Relaxed surfaces of Tc2Se3S (P-1)

Miller indices refer to the conventional cell with roughly a = 6.5 Å, b = 6.7 Å, c = 6.7 Å, alpha = 73.6°, beta = 105.7°, gamma = 118.9°. A slab's termination, or an adsorbate's site, needn't be the most stable one. Unless it was free, the lattice is the bulk crystal's, which may come from another functional.

A (001) slab (4 S, 12 Se and 8 Tc atoms), relaxed in r2SCAN+rVV10:
24
Lattice="6.5308 0 0 3.191 5.7933 0 0 0 24.4961" pbc="T T F"
Se 3.983 1.625 7.21
Se 7.151 1.884 7.356
Se 8.871 4.558 7.584
S 5.447 4.742 7.931
Tc 2.482 2.352 8.989
Tc 5.36 2.527 9.026
Tc 4.14 0.042 9.061
Tc 0.483 0.217 9.092
S 7.244 3.62 10.159
Se 3.816 3.809 10.489
Se 2.343 0.678 10.727
Se 5.521 0.942 10.877
Se 2.182 2.921 13.619
Se 5.36 3.184 13.769
Se 3.887 0.054 14.007
S 0.459 0.242 14.338
Tc 7.22 3.645 15.404
Tc 3.563 3.82 15.435
Tc 2.343 1.336 15.47
Tc 5.221 1.51 15.507
S 5.447 4.914 16.565
Se 8.554 5.098 16.912
Se 7.083 1.979 17.14
Se 3.72 2.238 17.287
